Relaxed crystal structures

ScGa7N8 (Cm), relaxed in r2SCANh:
{"group": "Cm", "cell": {"a": 10.402, "b": 6.432, "c": 7.621, "beta": 132.98}, "sites": [["Sc", "2a", 0, 0, 0], ["Ga", "2a", 0.0887, 0, 0.6671], ["Ga", "2a", 0.5043, 0, 0.0043], ["Ga", "2a", 0.5813, 0, 0.6644], ["Ga", "4b", 0.2521, 0.2526, 0.5012], ["Ga", "4b", 0.3382, 0.248, 0.1709], ["N", "2a", 0.1987, 0, 0.9997], ["N", "2a", 0.2775, 0, 0.6679], ["N", "2a", 0.6941, 0, 0.0023], ["N", "2a", 0.7624, 0, 0.6536], ["N", "4b", 0.0273, 0.26, 0.1764], ["N", "4b", 0.4409, 0.2518, 0.5021]]}

ScGa7P8 (F-43m), relaxed in r2SCANh:
{"group": "F-43m", "cell": {"a": 11.027}, "sites": [["Sc", "4a", 0, 0, 0], ["Ga", "4b", 0.5, 0.5, 0.5], ["Ga", "24g", 1.0002, 0.25, 0.25], ["P", "16e", 0.1304, 0.1304, 0.1304], ["P", "16e", 0.625, 0.625, 0.625]]}

ScP (F-43m), relaxed in r2SCANh:
{"group": "F-43m", "cell": {"a": 5.922}, "sites": [["Sc", "4a", 0, 0, 0], ["P", "4c", 0.25, 0.25, 0.25]]}

ScAl7P8 (P-4m2), relaxed in r2SCANh:
{"group": "P-4m2", "cell": {"a": 3.896, "c": 22.265}, "sites": [["Sc", "1a", 0, 0, 0], ["Al", "2f", 0.5, 0.5, 0.1341], ["Al", "2e", 0, 0, 0.2562], ["Al", "2f", 0.5, 0.5, 0.3781], ["Al", "1d", 0, 0, 0.5], ["P", "2g", 0, 0.5, 0.0732], ["P", "2g", 0, 0.5, 0.8047], ["P", "2g", 0, 0.5, 0.3172], ["P", "2g", 0, 0.5, 0.5609]]}

CuScS2 (Pnma), relaxed in r2SCANh:
{"group": "Pnma", "cell": {"a": 12.719, "b": 3.763, "c": 6.082}, "sites": [["Cu", "4c", 0.052, 0.25, 0.1134], ["Sc", "4c", 0.3663, 0.25, 0.9944], ["S", "4c", 0.0407, 0.25, 0.7332], ["S", "4c", 0.2125, 0.25, 0.274]]}

AgScS2 (Pnma), relaxed in r2SCANh:
{"group": "Pnma", "cell": {"a": 12.778, "b": 3.804, "c": 6.569}, "sites": [["Ag", "4c", 0.0818, 0.25, 0.0677], ["Sc", "4c", 0.3629, 0.25, 1.0115], ["S", "4c", 0.0364, 0.25, 0.7011], ["S", "4c", 0.2278, 0.25, 0.315]]}

AuScS2 (Pnma), relaxed in r2SCANh:
{"group": "Pnma", "cell": {"a": 12.354, "b": 3.828, "c": 7.039}, "sites": [["Au", "4c", 0.0996, 0.25, -0.0167], ["Sc", "4c", 0.3557, 0.25, -0.0125], ["S", "4c", 0.0485, 0.25, 0.6683], ["S", "4c", 0.2056, 0.25, 0.2543]]}

AuScS2 (R-3m), relaxed in r2SCANh:
{"group": "R-3m", "cell": {"a": 3.795, "c": 21.876}, "sites": [["Au", "3a", 0, 0, 0], ["Sc", "3b", 0, 0, 0.5], ["S", "6c", 0, 0, 0.1045]]}

LuAu2ScS4 (Pmc21), relaxed in r2SCANh:
{"group": "Pmc2_1", "cell": {"a": 3.911, "b": 7.066, "c": 12.583}, "sites": [["Au", "2a", 0, 0.7287, 0.099], ["Au", "2b", 0.5, 0.7617, 0.8989], ["Sc", "2a", 0, 0.7404, 0.3592], ["Lu", "2b", 0.5, 0.7659, 0.6475], ["S", "2a", 0, 0.4174, 0.0459], ["S", "2b", 0.5, 0.0755, 0.9495], ["S", "2a", 0, 0.9925, 0.2075], ["S", "2b", 0.5, 0.4872, 0.7976]]}

LuAu2ScSe4 (P21/c), relaxed in r2SCANh:
{"group": "P2_1/c", "cell": {"a": 8.159, "b": 7.386, "c": 13.067, "beta": 89.94}, "sites": [["Au", "4e", 0.1174, 0.9889, 0.0963], ["Au", "4e", 0.6343, 0.9911, 0.1017], ["Sc", "4e", 0.1226, 0.9935, 0.3574], ["Lu", "4e", 0.6276, 0.9859, 0.3532], ["Se", "4e", 0.1206, 0.6732, 0.0448], ["Se", "4e", 0.6295, 0.6766, 0.0495], ["Se", "4e", 0.1154, 0.2528, 0.2084], ["Se", "4e", 0.6347, 0.2628, 0.2071]]}

LuAu2ScSe2S2 (Pmc21), relaxed in r2SCANh:
{"group": "Pmc2_1", "cell": {"a": 3.998, "b": 7.249, "c": 12.731}, "sites": [["Au", "2a", 0, 0.7115, 0.099], ["Au", "2b", 0.5, 0.7394, 0.9012], ["Sc", "2a", 0, 0.753, 0.3622], ["Lu", "2b", 0.5, 0.7779, 0.653], ["S", "2a", 0, 0.4021, 0.0501], ["Se", "2b", 0.5, 0.0578, 0.9533], ["S", "2a", 0, 0.9795, 0.2027], ["Se", "2b", 0.5, 0.4694, 0.7903]]}

CuAuSc2S4 (Pmc21), relaxed in r2SCANh:
{"group": "Pmc2_1", "cell": {"a": 3.793, "b": 6.535, "c": 12.716}, "sites": [["Au", "2a", 0, 0.7734, 0.105], ["Cu", "2b", 0.5, 0.723, 0.936], ["Sc", "2a", 0, 0.7357, 0.3616], ["Sc", "2b", 0.5, 0.7593, 0.6361], ["S", "2a", 0, 0.444, 0.0439], ["S", "2b", 0.5, 0.0583, 0.9555], ["S", "2a", 0, 0.0392, 0.2253], ["S", "2b", 0.5, 0.5056, 0.7998]]}

YAu8Sc7S16 (Pm), relaxed in r2SCANh:
{"group": "Pm", "cell": {"a": 12.452, "b": 7.724, "c": 7.048, "beta": 90.37}, "sites": [["Y", "1a", 0.3517, 0, 0.9837], ["Sc", "1b", 0.3588, 0.5, 0.9866], ["Sc", "1a", 0.8554, 0, 0.5144], ["Sc", "1b", 0.8544, 0.5, 0.5134], ["Sc", "2c", 0.6468, 0.2506, 0.0104], ["Sc", "2c", 0.14, 0.2527, 0.4878], ["Au", "1a", 0.0963, 0, 0.9875], ["Au", "1b", 0.0995, 0.5, 0.9833], ["Au", "1a", 0.6039, 0, 0.5138], ["Au", "1b", 0.6029, 0.5, 0.5153], ["Au", "2c", 0.9001, 0.2509, 0.0183], ["Au", "2c", 0.4022, 0.2567, 0.4795], ["S", "1a", 0.0485, 0, 0.6713], ["S", "1b", 0.0459, 0.5, 0.6694], ["S", "1a", 0.5547, 0, 0.8282], ["S", "1b", 0.5511, 0.5, 0.8292], ["S", "2c", 0.9492, 0.25, 0.3341], ["S", "2c", 0.457, 0.2591, 0.1684], ["S", "1a", 0.1985, 0, 0.2644], ["S", "1b", 0.2054, 0.5, 0.2537], ["S", "1a", 0.7073, 0, 0.2429], ["S", "1b", 0.7077, 0.5, 0.2445], ["S", "2c", 0.7959, 0.2505, 0.7458], ["S", "2c", 0.293, 0.263, 0.7435]]}

YAu8Sc7S16 (R-3m), relaxed in r2SCANh:
{"group": "R-3m", "cell": {"a": 7.669, "c": 43.785}, "sites": [["Y", "3a", 0, 0, 0], ["Sc", "3b", 0, 0, 0.5], ["Sc", "9e", 0.5, 0, 0], ["Sc", "9d", 0.5, 0, 0.5], ["Au", "6c", 0, 0, 0.2499], ["Au", "18h", 0.4942, 0.5058, 0.2494], ["S", "6c", 0, 0, 0.1975], ["S", "6c", 0, 0, 0.3022], ["S", "18h", 0.5, 0.5, 0.1973], ["S", "18h", 0.4926, 0.5074, 0.3016]]}

YAu8Sc7S16 (Pm), relaxed in r2SCANh:
{"group": "Pm", "cell": {"a": 12.45, "b": 3.861, "c": 14.101, "beta": 90.35}, "sites": [["Y", "1a", 0.3525, 0, 0.994], ["Sc", "1a", 0.3577, 0, 0.492], ["Sc", "1a", 0.8535, 0, 0.2579], ["Sc", "1a", 0.8557, 0, 0.7565], ["Sc", "1b", 0.6488, 0.5, 0.0061], ["Sc", "1b", 0.6448, 0.5, 0.505], ["Sc", "1b", 0.1386, 0.5, 0.2478], ["Sc", "1b", 0.141, 0.5, 0.7399], ["Au", "1a", 0.0996, 0, 0.4934], ["Au", "1a", 0.0962, 0, 0.9919], ["Au", "1a", 0.6019, 0, 0.2578], ["Au", "1a", 0.6045, 0, 0.7575], ["Au", "1b", 0.9008, 0.5, 0.0104], ["Au", "1b", 0.8992, 0.5, 0.5085], ["Au", "1b", 0.4, 0.5, 0.2429], ["Au", "1b", 0.4046, 0.5, 0.7374], ["S", "1a", 0.0451, 0, 0.3372], ["S", "1a", 0.049, 0, 0.8332], ["S", "1a", 0.5493, 0, 0.4144], ["S", "1a", 0.5561, 0, 0.915], ["S", "1a", 0.1957, 0, 0.132], ["S", "1a", 0.2078, 0, 0.627], ["S", "1a", 0.708, 0, 0.1232], ["S", "1a", 0.7066, 0, 0.6211], ["S", "1b", 0.9485, 0.5, 0.1686], ["S", "1b", 0.9494, 0.5, 0.6659], ["S", "1b", 0.4602, 0.5, 0.0886], ["S", "1b", 0.4536, 0.5, 0.5807], ["S", "1b", 0.7934, 0.5, 0.3732], ["S", "1b", 0.7982, 0.5, 0.8732], ["S", "1b", 0.2934, 0.5, 0.3768], ["S", "1b", 0.2923, 0.5, 0.867]]}
